Relaxed structures from a DFT study of the fcc Cu(111) / Al3-terminated C15 Al2La(111) junction

They can include metastable forms and reference structures, such as a clean host or a free molecule. Learned potentials proposed many of the starting structures, and made any amorphous part.

The stack (Al33Cu77La12), relaxed in r2SCAN under constraints:
122
Lattice="10.0379 0 0 -5.0189 8.693 0 0 0 33" pbc="T T F"
Cu 0 1.449 6.5
Cu 2.509 1.449 6.5
Cu 5.019 1.449 6.5
Cu 7.528 1.449 6.5
Cu -1.255 3.622 6.5
Cu 1.255 3.622 6.5
Cu 3.764 3.622 6.5
Cu 6.274 3.622 6.5
Cu -2.509 5.795 6.5
Cu 0 5.795 6.5
Cu 2.509 5.795 6.5
Cu 5.019 5.795 6.5
Cu -3.764 7.969 6.5
Cu -1.255 7.969 6.5
Cu 1.255 7.969 6.5
Cu 3.764 7.969 6.5
Cu 1.255 0.724 8.575
Cu 3.764 0.724 8.575
Cu 6.274 0.724 8.575
Cu 8.783 0.724 8.575
Cu 0 2.898 8.575
Cu 2.509 2.898 8.575
Cu 5.019 2.898 8.575
Cu 7.528 2.898 8.575
Cu -1.255 5.071 8.575
Cu 1.255 5.071 8.575
Cu 3.764 5.071 8.575
Cu 6.274 5.071 8.575
Cu -2.509 7.244 8.575
Cu 0 7.244 8.575
Cu 2.509 7.244 8.575
Cu 5.019 7.244 8.575
Cu -1.253 2.17 10.641
Cu 1.256 2.171 10.639
Cu 3.762 2.169 10.641
Cu 6.272 2.17 10.621
Cu 0.001 4.34 10.638
Cu 2.509 4.342 10.639
Cu -2.502 4.352 10.644
Cu 5.013 4.35 10.648
Cu -1.259 6.506 10.648
Cu 1.255 6.513 10.642
Cu 3.77 6.504 10.645
Cu -5.009 8.69 10.649
Cu -2.521 8.69 10.645
Cu 0 8.687 10.622
Cu 2.511 8.69 10.622
Cu 6.274 6.516 10.678
Cu 5.024 1.429 12.692
Cu 7.514 1.444 12.692
Cu 0.02 1.451 12.717
Cu 2.49 1.451 12.724
Cu -1.237 3.627 12.721
Cu 1.255 3.615 12.719
Cu 3.747 3.628 12.714
Cu 6.279 3.632 12.665
Cu -0.002 5.767 12.715
Cu 2.512 5.766 12.725
Cu 3.777 7.949 12.665
Cu -1.271 7.957 12.665
Cu 1.264 7.972 12.693
Cu -2.496 5.78 12.787
Cu 5.006 5.782 12.788
Cu -3.763 7.977 12.79
Cu 3.721 0.715 14.708
Cu 8.797 0.715 14.666
Cu 5.017 2.91 14.666
Cu 7.548 2.935 14.71
Cu -0.013 7.226 14.667
Cu 2.537 7.202 14.71
Cu 0.033 2.9 14.824
Cu 2.493 2.922 14.823
Cu 1.242 5.037 14.825
Cu 6.266 5.092 14.845
Cu -2.525 7.216 14.846
Cu 5.046 7.233 14.846
Cu 6.273 0.719 14.935
Al 1.254 0.723 15.733
Al -1.251 5.066 15.783
Al 3.764 5.064 15.773
Al 8.735 2.106 16.706
Al 3.845 2.154 16.705
Al 6.245 3.538 16.715
Al 1.227 6.591 16.706
Al -1.169 7.983 16.716
Al 3.711 8.031 16.716
La 1.258 3.617 17.908
La -3.762 6.517 17.904
La 6.278 0.721 18.193
Al 2.908 0.721 18.819
Al -2.076 3.642 18.812
Al 2.941 6.492 18.813
La -0.406 0.722 19.461
La 4.591 3.631 19.457
La -0.427 6.502 19.457
Al 4.596 0.72 21.13
Al 2.085 2.185 21.112
Al 7.111 2.174 21.129
Al -0.401 3.616 21.109
Al 2.079 5.054 21.11
Al 7.098 5.08 21.109
Al 4.618 6.518 21.109
Al -2.934 7.949 21.112
Al 2.093 7.96 21.129
La 9.62 0.721 22.878
La 4.601 3.618 22.878
La -0.418 6.516 22.878
Al 6.274 0.721 23.468
Al 1.255 3.618 23.468
Al 6.274 6.516 23.468
La 2.928 0.721 24.058
La 7.947 3.618 24.058
La 2.928 6.516 24.058
Al 7.947 0.721 25.805
Al 0.418 2.17 25.805
Al 5.437 2.17 25.805
Al 2.928 3.618 25.805
Al 0.418 5.067 25.805
Al 5.437 5.067 25.805
Al -2.091 6.516 25.805
Al 0.418 7.965 25.805
Al 5.437 7.965 25.805

The stack (Al33Cu78La12), relaxed in r2SCAN under constraints:
123
Lattice="10.0379 0 0 -5.0189 8.693 0 0 0 33" pbc="T T F"
Cu 0 1.449 6.5
Cu 2.509 1.449 6.5
Cu 5.019 1.449 6.5
Cu 7.528 1.449 6.5
Cu -1.255 3.622 6.5
Cu 1.255 3.622 6.5
Cu 3.764 3.622 6.5
Cu 6.274 3.622 6.5
Cu -2.509 5.795 6.5
Cu 0 5.795 6.5
Cu 2.509 5.795 6.5
Cu 5.019 5.795 6.5
Cu -3.764 7.969 6.5
Cu -1.255 7.969 6.5
Cu 1.255 7.969 6.5
Cu 3.764 7.969 6.5
Cu 1.255 0.724 8.575
Cu 3.764 0.724 8.575
Cu 6.274 0.724 8.575
Cu 8.783 0.724 8.575
Cu 0 2.898 8.575
Cu 2.509 2.898 8.575
Cu 5.019 2.898 8.575
Cu 7.528 2.898 8.575
Cu -1.255 5.071 8.575
Cu 1.255 5.071 8.575
Cu 3.764 5.071 8.575
Cu 6.274 5.071 8.575
Cu -2.509 7.244 8.575
Cu 0 7.244 8.575
Cu 2.509 7.244 8.575
Cu 5.019 7.244 8.575
Cu 1.26 2.169 10.626
Cu 8.777 2.164 10.616
Cu 0.008 4.337 10.617
Cu 7.511 4.352 10.617
Cu -1.251 6.516 10.637
Cu 6.271 6.517 10.63
Cu -2.51 8.687 10.639
Cu 5.017 8.673 10.632
Cu 3.773 2.175 10.666
Cu 6.276 2.164 10.654
Cu 5.013 4.335 10.656
Cu 2.53 4.351 10.652
Cu 1.266 6.513 10.664
Cu 3.756 6.519 10.654
Cu 0.003 8.688 10.652
Cu 2.51 8.689 10.657
Cu -0.013 1.413 12.642
Cu -1.311 3.631 12.621
Cu 2.514 1.446 12.702
Cu 1.305 3.63 12.674
Cu 6.258 3.597 12.719
Cu -2.517 5.811 12.704
Cu 0.011 5.759 12.688
Cu 5.004 5.777 12.693
Cu -3.766 7.946 12.722
Cu -1.265 7.957 12.72
Cu 1.269 7.959 12.742
Cu 3.746 7.962 12.75
Cu 5.044 1.443 12.755
Cu 7.539 1.433 12.751
Cu 3.783 3.597 12.816
Cu 2.528 5.805 12.806
Cu -0.06 2.927 14.508
Cu 1.222 0.738 14.723
Cu 6.273 5.036 14.705
Cu -1.278 5.063 14.742
Cu 0.003 7.194 14.706
Cu 3.79 0.743 14.753
Cu 7.465 2.832 14.829
Cu 1.301 5.042 14.847
Cu 4.963 7.203 14.754
Cu 6.303 0.677 14.872
Cu 8.765 0.709 14.897
Cu 2.493 2.887 14.904
Cu 3.761 5.009 14.893
Cu -2.54 7.268 14.959
Al 5.02 2.851 15.829
Al 2.512 7.195 15.781
Al 2.528 1.291 16.803
Al 0.122 2.675 16.774
Al 7.528 4.304 16.762
Al 0.001 5.756 16.766
Al 5.148 5.75 16.768
Al -0.05 8.544 16.756
Al -4.921 8.581 16.801
La 7.498 1.31 18.03
La 2.617 4.293 18.031
La -2.454 7.123 18.267
Al 4.214 1.359 18.915
Al -0.78 4.214 18.913
Al 4.223 7.156 18.923
La 5.881 4.235 19.539
La 0.886 7.15 19.541
La 0.87 1.355 19.57
Al 5.906 1.341 21.205
Al 3.381 2.809 21.214
Al 8.387 2.779 21.202
Al 0.898 4.25 21.203
Al -1.632 5.688 21.228
Al 3.383 5.681 21.207
Al 5.897 7.131 21.226
Al -1.626 8.584 21.225
Al 3.374 8.6 21.217
La 0.878 1.342 22.974
La 5.897 4.24 22.974
La 0.878 7.137 22.974
Al 7.57 1.342 23.563
Al 2.551 4.24 23.563
Al -2.468 7.137 23.563
La 4.224 1.342 24.153
La -0.795 4.24 24.153
La 4.224 7.137 24.153
Al 9.243 1.342 25.901
Al 1.714 2.791 25.901
Al 6.733 2.791 25.901
Al 4.224 4.24 25.901
Al 1.714 5.688 25.901
Al 6.733 5.688 25.901
Al -0.795 7.137 25.901
Al -3.304 8.586 25.901
Al 1.715 8.586 25.901

The stack (Al33Cu80La12), relaxed in r2SCAN under constraints:
125
Lattice="10.0379 0 0 -5.0189 8.693 0 0 0 33" pbc="T T F"
Cu 0 1.449 6.5
Cu 2.509 1.449 6.5
Cu 5.019 1.449 6.5
Cu 7.528 1.449 6.5
Cu -1.255 3.622 6.5
Cu 1.255 3.622 6.5
Cu 3.764 3.622 6.5
Cu 6.274 3.622 6.5
Cu -2.509 5.795 6.5
Cu 0 5.795 6.5
Cu 2.509 5.795 6.5
Cu 5.019 5.795 6.5
Cu -3.764 7.969 6.5
Cu -1.255 7.969 6.5
Cu 1.255 7.969 6.5
Cu 3.764 7.969 6.5
Cu 1.255 0.724 8.575
Cu 3.764 0.724 8.575
Cu 6.274 0.724 8.575
Cu 8.783 0.724 8.575
Cu 0 2.898 8.575
Cu 2.509 2.898 8.575
Cu 5.019 2.898 8.575
Cu 7.528 2.898 8.575
Cu -1.255 5.071 8.575
Cu 1.255 5.071 8.575
Cu 3.764 5.071 8.575
Cu 6.274 5.071 8.575
Cu -2.509 7.244 8.575
Cu 0 7.244 8.575
Cu 2.509 7.244 8.575
Cu 5.019 7.244 8.575
Cu -1.24 2.163 10.627
Cu 3.765 2.161 10.646
Cu 6.272 2.179 10.648
Cu 2.511 4.34 10.633
Cu 5.018 4.344 10.637
Cu 7.521 4.343 10.648
Cu 0.003 4.351 10.633
Cu -3.751 6.525 10.636
Cu 1.263 6.519 10.633
Cu 3.769 6.52 10.635
Cu -5.01 8.688 10.65
Cu 2.504 8.691 10.63
Cu 1.26 2.168 10.653
Cu -1.25 6.52 10.655
Cu -2.5 8.691 10.662
Cu -0.001 8.688 10.659
Cu 0.035 1.411 12.746
Cu 5.04 1.446 12.736
Cu 7.552 1.458 12.675
Cu -1.25 3.597 12.664
Cu 1.234 3.63 12.707
Cu 3.765 3.581 12.693
Cu -2.5 5.775 12.728
Cu 0.042 5.821 12.713
Cu 2.535 5.772 12.7
Cu 5.059 5.816 12.678
Cu 1.248 7.94 12.724
Cu -3.736 7.971 12.744
Cu 3.737 7.98 12.694
Cu 2.511 1.439 12.757
Cu 6.223 3.642 12.759
Cu -1.246 7.952 12.774
Cu 6.407 0.674 14.707
Cu 7.471 2.95 14.709
Cu -1.119 5.019 14.664
Cu 3.913 5.007 14.658
Cu 4.952 7.308 14.704
Cu 3.808 0.754 14.804
Cu 8.831 0.755 14.837
Cu -0.013 2.815 14.778
Cu 2.442 2.972 14.76
Cu 1.301 5.119 14.848
Cu -2.535 7.149 14.846
Cu 2.484 7.167 14.795
Cu 1.369 0.677 15.036
Cu 5.021 2.835 15.014
Cu 6.31 5.062 14.979
Cu -0.051 7.292 15.051
Al 8.328 2.385 16.834
Al 3.084 5.393 16.821
Al 5.565 0.965 16.879
Al 3.229 2.315 16.891
Al 0.658 3.862 16.854
Al -1.893 5.333 16.857
Al 5.736 6.743 16.865
Al -1.822 8.236 16.908
Al 3.246 8.177 16.858
La 0.678 0.957 18.341
La 5.694 3.863 18.28
La 0.67 6.752 18.319
Al 7.353 0.959 19.037
Al 2.349 3.852 19.047
Al -2.673 6.764 19.094
La 4.018 0.963 19.733
La -1.013 3.856 19.669
La 4.012 6.747 19.672
Al 9.041 0.957 21.366
Al 1.492 2.404 21.371
Al 6.526 2.421 21.364
Al 4.023 3.865 21.367
Al 1.496 5.313 21.366
Al 6.515 5.292 21.371
Al -0.994 6.746 21.378
Al -3.527 8.209 21.38
Al 1.507 8.19 21.367
La 4.011 0.958 23.127
La -1.008 3.856 23.127
La 4.011 6.753 23.127
Al 0.665 0.958 23.717
Al 5.684 3.856 23.717
Al 0.665 6.753 23.717
La 7.357 0.958 24.306
La 2.338 3.856 24.306
La -2.681 6.753 24.306
Al 2.338 0.958 26.054
Al -0.171 2.407 26.054
Al 4.848 2.407 26.054
Al 7.357 3.856 26.054
Al -0.171 5.304 26.054
Al 4.848 5.304 26.054
Al 2.338 6.753 26.054
Al -0.171 8.202 26.054
Al 4.848 8.202 26.054

The stack (Al33Cu79La12), relaxed in r2SCAN under constraints:
124
Lattice="10.0379 0 0 -5.0189 8.693 0 0 0 33" pbc="T T F"
Cu 0 1.449 6.5
Cu 2.509 1.449 6.5
Cu 5.019 1.449 6.5
Cu 7.528 1.449 6.5
Cu -1.255 3.622 6.5
Cu 1.255 3.622 6.5
Cu 3.764 3.622 6.5
Cu 6.274 3.622 6.5
Cu -2.509 5.795 6.5
Cu 0 5.795 6.5
Cu 2.509 5.795 6.5
Cu 5.019 5.795 6.5
Cu -3.764 7.969 6.5
Cu -1.255 7.969 6.5
Cu 1.255 7.969 6.5
Cu 3.764 7.969 6.5
Cu 1.255 0.724 8.575
Cu 3.764 0.724 8.575
Cu 6.274 0.724 8.575
Cu 8.783 0.724 8.575
Cu 0 2.898 8.575
Cu 2.509 2.898 8.575
Cu 5.019 2.898 8.575
Cu 7.528 2.898 8.575
Cu -1.255 5.071 8.575
Cu 1.255 5.071 8.575
Cu 3.764 5.071 8.575
Cu 6.274 5.071 8.575
Cu -2.509 7.244 8.575
Cu 0 7.244 8.575
Cu 2.509 7.244 8.575
Cu 5.019 7.244 8.575
Cu -1.254 2.179 10.634
Cu 1.271 2.181 10.629
Cu 3.769 2.171 10.647
Cu 6.269 2.155 10.625
Cu -2.506 4.341 10.628
Cu 5.018 4.341 10.624
Cu -1.239 6.525 10.631
Cu 3.749 6.504 10.642
Cu 6.265 6.518 10.634
Cu -2.511 8.689 10.648
Cu 0.002 8.689 10.649
Cu 2.507 8.684 10.637
Cu 5.011 8.689 10.631
Cu -0.006 4.343 10.669
Cu 2.507 4.353 10.673
Cu 1.26 6.508 10.678
Cu 6.274 3.565 12.65
Cu -2.474 5.815 12.643
Cu 2.537 1.438 12.728
Cu 5.014 1.437 12.743
Cu 7.538 1.442 12.681
Cu 0.04 1.484 12.652
Cu 1.247 3.636 12.739
Cu 3.764 3.633 12.719
Cu 4.991 5.777 12.695
Cu 3.747 7.911 12.694
Cu -3.796 7.97 12.706
Cu -1.245 7.978 12.733
Cu 1.26 7.956 12.735
Cu -1.286 3.624 12.775
Cu 0.004 5.774 12.763
Cu 2.483 5.785 12.86
Cu 6.361 5.007 14.543
Cu 8.9 0.69 14.578
Cu 2.495 2.899 14.747
Cu -2.546 7.267 14.731
Cu 1.3 0.741 14.783
Cu 6.325 0.754 14.767
Cu 4.999 2.947 14.79
Cu -0.017 2.97 14.826
Cu 0.005 7.202 14.791
Cu 5.001 7.167 14.843
Cu 7.568 2.856 14.947
Cu -1.242 5.077 14.904
Cu 3.738 5.111 14.928
Cu 3.839 0.711 14.981
Cu 2.499 7.274 14.982
Al 1.223 5.092 15.795
Al 8.4 0.842 16.824
Al 1.148 2.233 16.799
Al 3.575 3.615 16.838
Al 5.99 5.257 16.802
Al -1.447 6.678 16.819
Al -3.926 8.047 16.832
Al 6.056 2.222 16.87
Al 0.994 8.109 16.853
La -1.378 3.78 18.133
La 3.466 6.572 18.185
La 3.538 0.821 18.331
Al 0.167 0.817 18.98
Al 5.239 3.727 19.015
Al 0.189 6.645 19.017
La 1.861 3.721 19.62
La -3.152 6.602 19.618
La 6.899 0.824 19.654
Al 1.867 0.825 21.31
Al -0.64 2.293 21.285
Al 4.367 2.273 21.316
Al 6.908 3.728 21.299
Al -0.646 5.163 21.302
Al 4.363 5.181 21.294
Al 1.876 6.614 21.309
Al -0.649 8.072 21.31
Al 4.373 8.051 21.295
La 6.884 0.827 23.06
La 1.866 3.724 23.06
La -3.153 6.622 23.06
Al 3.538 0.827 23.65
Al -1.48 3.724 23.65
Al 3.538 6.622 23.65
La 0.193 0.827 24.24
La 5.211 3.724 24.24
La 0.193 6.622 24.24
Al 5.211 0.827 25.987
Al 2.702 2.276 25.987
Al 7.721 2.276 25.987
Al 0.193 3.724 25.987
Al -2.317 5.173 25.987
Al 2.702 5.173 25.987
Al 5.211 6.622 25.987
Al -2.317 8.071 25.987
Al 2.702 8.071 25.987

The stack (Al33Cu80La12), relaxed in r2SCAN under constraints:
125
Lattice="10.0379 0 0 -5.0189 8.693 0 0 0 33" pbc="T T F"
Cu 0 1.449 6.5
Cu 2.509 1.449 6.5
Cu 5.019 1.449 6.5
Cu 7.528 1.449 6.5
Cu -1.255 3.622 6.5
Cu 1.255 3.622 6.5
Cu 3.764 3.622 6.5
Cu 6.274 3.622 6.5
Cu -2.509 5.795 6.5
Cu 0 5.795 6.5
Cu 2.509 5.795 6.5
Cu 5.019 5.795 6.5
Cu -3.764 7.969 6.5
Cu -1.255 7.969 6.5
Cu 1.255 7.969 6.5
Cu 3.764 7.969 6.5
Cu 1.255 0.724 8.575
Cu 3.764 0.724 8.575
Cu 6.274 0.724 8.575
Cu 8.783 0.724 8.575
Cu 0 2.898 8.575
Cu 2.509 2.898 8.575
Cu 5.019 2.898 8.575
Cu 7.528 2.898 8.575
Cu -1.255 5.071 8.575
Cu 1.255 5.071 8.575
Cu 3.764 5.071 8.575
Cu 6.274 5.071 8.575
Cu -2.509 7.244 8.575
Cu 0 7.244 8.575
Cu 2.509 7.244 8.575
Cu 5.019 7.244 8.575
Cu 2.509 -0.001 10.636
Cu -1.244 2.164 10.639
Cu 1.26 2.172 10.629
Cu 3.774 2.176 10.637
Cu 6.283 2.174 10.632
Cu 5.025 4.348 10.639
Cu 7.521 4.338 10.633
Cu 0.007 4.353 10.635
Cu 2.512 4.352 10.645
Cu -3.764 6.519 10.645
Cu -1.246 6.513 10.628
Cu 1.264 6.518 10.645
Cu 0.009 8.681 10.638
Cu 5.019 8.686 10.638
Cu 3.767 6.519 10.671
Cu 2.517 8.687 10.652
Cu 0.05 1.408 12.715
Cu 5.063 1.416 12.68
Cu 2.531 1.467 12.699
Cu 7.542 1.461 12.716
Cu -1.249 3.628 12.665
Cu 1.237 3.607 12.709
Cu 3.769 3.648 12.705
Cu -2.482 5.77 12.682
Cu 0.03 5.827 12.738
Cu 5.039 5.786 12.745
Cu -1.279 7.947 12.693
Cu 1.283 7.95 12.739
Cu -3.772 7.973 12.724
Cu 6.228 3.597 12.751
Cu 2.511 5.79 12.763
Cu 3.773 7.975 12.77
Cu -1.114 2.189 14.669
Cu 3.918 2.204 14.668
Cu 7.479 4.266 14.721
Cu -3.617 6.538 14.724
Cu -0.056 8.602 14.713
Cu 2.472 0.083 14.769
Cu 7.485 0.1 14.827
Cu 2.45 4.243 14.778
Cu -0.031 4.428 14.754
Cu 3.8 6.5 14.81
Cu 1.284 2.128 14.874
Cu 6.3 2.189 14.941
Cu -1.206 6.498 14.852
Cu 5.004 4.414 15.036
Cu 1.376 6.534 15.046
Cu 4.978 8.62 15.052
Al 3.027 1.98 16.825
Al 8.072 2.057 16.849
Al -1.781 4.971 16.837
Al 5.661 0.631 16.855
Al 0.61 3.472 16.851
Al 3.162 5.037 16.893
Al 5.505 6.398 16.879
Al -1.817 7.848 16.85
Al 3.148 7.794 16.903
La 0.608 0.603 18.312
La 5.628 3.497 18.286
La 0.62 6.399 18.334
Al -2.746 6.397 19.041
Al 7.304 0.594 19.081
Al 2.286 3.505 19.056
La 3.95 0.606 19.67
La -1.073 3.499 19.669
La 3.956 6.394 19.741
Al 8.977 0.611 21.376
Al 1.43 2.043 21.368
Al 6.449 2.063 21.37
Al 3.957 3.491 21.37
Al 6.461 4.936 21.366
Al 1.426 4.952 21.374
Al -1.061 6.399 21.367
Al 1.426 7.842 21.379
Al -3.577 7.859 21.369
La 3.942 0.603 23.129
La -1.077 3.501 23.129
La 3.942 6.399 23.129
Al 0.596 0.603 23.719
Al 5.615 3.501 23.719
Al 0.596 6.399 23.719
La 7.288 0.603 24.309
La 2.269 3.501 24.309
La -2.75 6.399 24.309
Al 2.269 0.603 26.056
Al -0.24 2.052 26.056
Al 4.779 2.052 26.056
Al 7.288 3.501 26.056
Al -0.24 4.95 26.056
Al 4.779 4.95 26.056
Al 2.269 6.399 26.056
Al -0.24 7.847 26.056
Al 4.779 7.847 26.056

The stack (Al33Cu79La12), relaxed in r2SCAN under constraints:
124
Lattice="10.0379 0 0 -5.0189 8.693 0 0 0 33" pbc="T T F"
Cu 0 1.449 6.5
Cu 2.509 1.449 6.5
Cu 5.019 1.449 6.5
Cu 7.528 1.449 6.5
Cu -1.255 3.622 6.5
Cu 1.255 3.622 6.5
Cu 3.764 3.622 6.5
Cu 6.274 3.622 6.5
Cu -2.509 5.795 6.5
Cu 0 5.795 6.5
Cu 2.509 5.795 6.5
Cu 5.019 5.795 6.5
Cu -3.764 7.969 6.5
Cu -1.255 7.969 6.5
Cu 1.255 7.969 6.5
Cu 3.764 7.969 6.5
Cu 1.255 0.724 8.575
Cu 3.764 0.724 8.575
Cu 6.274 0.724 8.575
Cu 8.783 0.724 8.575
Cu 0 2.898 8.575
Cu 2.509 2.898 8.575
Cu 5.019 2.898 8.575
Cu 7.528 2.898 8.575
Cu -1.255 5.071 8.575
Cu 1.255 5.071 8.575
Cu 3.764 5.071 8.575
Cu 6.274 5.071 8.575
Cu -2.509 7.244 8.575
Cu 0 7.244 8.575
Cu 2.509 7.244 8.575
Cu 5.019 7.244 8.575
Cu -1.244 2.158 10.639
Cu 1.249 2.161 10.649
Cu 3.769 2.155 10.624
Cu 6.275 2.162 10.627
Cu -2.496 4.346 10.631
Cu 0.009 4.349 10.62
Cu 2.513 4.343 10.631
Cu 5.03 4.358 10.617
Cu -1.246 6.525 10.639
Cu 1.254 6.522 10.631
Cu 3.778 6.523 10.645
Cu 6.264 6.527 10.646
Cu 0.003 8.685 10.643
Cu 0.003 -0.001 10.676
Cu -2.512 8.684 10.656
Cu 2.515 8.685 10.66
Cu 3.824 3.592 12.637
Cu 5.041 1.416 12.725
Cu 2.507 1.453 12.715
Cu 7.543 1.461 12.714
Cu -1.192 3.585 12.674
Cu 1.246 3.604 12.693
Cu 6.274 3.614 12.659
Cu -2.521 5.83 12.669
Cu -0.001 5.781 12.724
Cu 2.52 5.823 12.671
Cu -1.246 7.989 12.748
Cu 1.251 7.958 12.739
Cu 0.006 1.416 12.81
Cu 5.015 5.794 12.778
Cu -3.771 7.966 12.78
Cu 3.784 7.959 12.77
Cu -2.441 4.331 14.549
Cu 2.612 4.32 14.543
Cu 7.541 0.038 14.745
Cu 2.482 0.043 14.815
Cu 3.792 2.144 14.751
Cu 6.253 2.22 14.791
Cu -1.284 6.54 14.76
Cu 1.274 6.463 14.807
Cu -1.232 2.177 14.903
Cu 1.226 2.205 14.87
Cu 0.039 4.338 14.926
Cu 5.074 4.404 14.874
Cu 6.247 6.539 14.917
Cu 3.771 6.552 14.951
Cu 0.043 8.654 14.978
Al -0.011 0.039 15.737
Al 7.388 1.478 16.813
Al 2.493 1.557 16.839
Al 4.859 2.991 16.845
Al 2.314 4.47 16.816
Al 7.345 4.566 16.822
Al 2.339 7.412 16.821
Al -0.149 5.925 16.86
Al -2.527 7.359 16.858
La -0.138 2.903 18.141
La 4.872 6.023 18.178
La 4.925 0.125 18.326
Al 1.582 0.12 18.999
Al 6.561 3.036 19.003
Al 1.529 5.905 19.031
La 3.199 3.034 19.629
La -1.817 5.903 19.646
La 8.231 0.122 19.665
Al 3.221 0.126 21.315
Al 0.7 1.578 21.31
Al 5.718 1.57 21.323
Al 8.243 3.015 21.3
Al 0.687 4.449 21.309
Al 5.705 4.483 21.305
Al 3.222 5.921 21.309
Al 0.699 7.374 21.33
Al 5.718 7.362 21.313
La 8.227 0.123 23.073
La 3.208 3.021 23.073
La -1.811 5.919 23.073
Al 4.881 0.123 23.663
Al -0.138 3.021 23.663
Al 4.881 5.919 23.663
La 1.535 0.123 24.252
La 6.554 3.021 24.252
La 1.535 5.919 24.252
Al 6.554 0.123 26
Al 4.044 1.572 26
Al 9.063 1.572 26
Al 1.535 3.021 26
Al -0.974 4.47 26
Al 4.044 4.47 26
Al 6.554 5.919 26
Al -0.974 7.368 26
Al 4.044 7.368 26

One of the parted halves (Cu80), relaxed in r2SCAN with the first 32 atoms held:
80
Lattice="10.0379 0 0 -5.0189 8.693 0 0 0 33" pbc="T T F"
Cu 0 1.449 6.5
Cu 2.509 1.449 6.5
Cu 5.019 1.449 6.5
Cu 7.528 1.449 6.5
Cu -1.255 3.622 6.5
Cu 1.255 3.622 6.5
Cu 3.764 3.622 6.5
Cu 6.274 3.622 6.5
Cu -2.509 5.795 6.5
Cu 0 5.795 6.5
Cu 2.509 5.795 6.5
Cu 5.019 5.795 6.5
Cu -3.764 7.969 6.5
Cu -1.255 7.969 6.5
Cu 1.255 7.969 6.5
Cu 3.764 7.969 6.5
Cu 1.255 0.724 8.575
Cu 3.764 0.724 8.575
Cu 6.274 0.724 8.575
Cu 8.783 0.724 8.575
Cu 0 2.898 8.575
Cu 2.509 2.898 8.575
Cu 5.019 2.898 8.575
Cu 7.528 2.898 8.575
Cu -1.255 5.071 8.575
Cu 1.255 5.071 8.575
Cu 3.764 5.071 8.575
Cu 6.274 5.071 8.575
Cu -2.509 7.244 8.575
Cu 0 7.244 8.575
Cu 2.509 7.244 8.575
Cu 5.019 7.244 8.575
Cu 1.254 2.169 10.645
Cu 3.764 2.169 10.645
Cu 6.273 2.169 10.645
Cu 8.783 2.169 10.644
Cu 0 4.342 10.645
Cu 2.509 4.342 10.644
Cu 5.019 4.342 10.645
Cu 7.528 4.342 10.645
Cu -1.255 6.516 10.645
Cu 1.255 6.515 10.644
Cu 3.764 6.515 10.644
Cu 6.273 6.516 10.644
Cu -2.51 8.689 10.644
Cu 0 8.689 10.645
Cu 2.509 8.689 10.644
Cu 5.018 8.689 10.644
Cu -0.001 1.44 12.715
Cu 2.509 1.44 12.714
Cu 5.018 1.44 12.715
Cu 7.528 1.44 12.714
Cu -1.256 3.613 12.714
Cu 1.254 3.613 12.714
Cu 3.764 3.613 12.714
Cu 6.273 3.613 12.714
Cu -2.51 5.786 12.714
Cu -0.001 5.786 12.714
Cu 2.509 5.786 12.715
Cu 5.018 5.786 12.714
Cu -3.765 7.96 12.713
Cu -1.256 7.96 12.714
Cu 1.254 7.96 12.714
Cu 3.763 7.959 12.714
Cu 1.255 0.724 14.77
Cu 3.763 0.724 14.77
Cu 6.273 0.724 14.77
Cu 8.782 0.724 14.77
Cu 0 2.898 14.77
Cu 2.509 2.897 14.771
Cu 5.017 2.897 14.771
Cu 7.527 2.897 14.77
Cu -1.257 5.07 14.77
Cu 1.254 5.071 14.771
Cu 3.762 5.07 14.771
Cu 6.271 5.07 14.77
Cu -2.512 7.243 14.77
Cu -0.002 7.243 14.769
Cu 2.508 7.243 14.77
Cu 5.018 7.244 14.769

One of the parted halves (Al33La12), relaxed in r2SCAN with the first 18 atoms held:
45
Lattice="10.0379 0 0 -5.0189 8.693 0 0 0 33" pbc="T T F"
La 4.011 0.958 23.127
La -1.008 3.856 23.127
La 4.011 6.753 23.127
Al 0.665 0.958 23.717
Al 5.684 3.856 23.717
Al 0.665 6.753 23.717
La 7.357 0.958 24.306
La 2.338 3.856 24.306
La -2.681 6.753 24.306
Al 2.338 0.958 26.054
Al -0.171 2.407 26.054
Al 4.848 2.407 26.054
Al 7.357 3.856 26.054
Al -0.171 5.304 26.054
Al 4.848 5.304 26.054
Al 2.338 6.753 26.054
Al -0.171 8.202 26.054
Al 4.848 8.202 26.054
Al 5.674 0.958 16.8
Al 3.177 2.399 16.802
Al 8.197 2.415 16.8
Al 0.653 3.855 16.8
Al -1.841 5.294 16.8
Al 3.178 5.311 16.801
Al 5.675 6.754 16.801
Al -1.844 8.211 16.801
Al 3.177 8.195 16.801
La 0.664 0.958 18.278
La 5.684 3.855 18.277
La 0.664 6.753 18.273
Al 7.356 0.959 19.044
Al 2.337 3.855 19.044
Al -2.682 6.753 19.044
La 4.011 0.958 19.738
La -1.008 3.856 19.742
La 4.011 6.753 19.737
Al 9.033 0.957 21.371
Al 1.5 2.404 21.371
Al 6.519 2.409 21.371
Al 4.015 3.856 21.371
Al 1.501 5.308 21.371
Al 6.518 5.302 21.371
Al -1.005 6.754 21.371
Al -3.519 8.205 21.371
Al 1.5 8.199 21.37
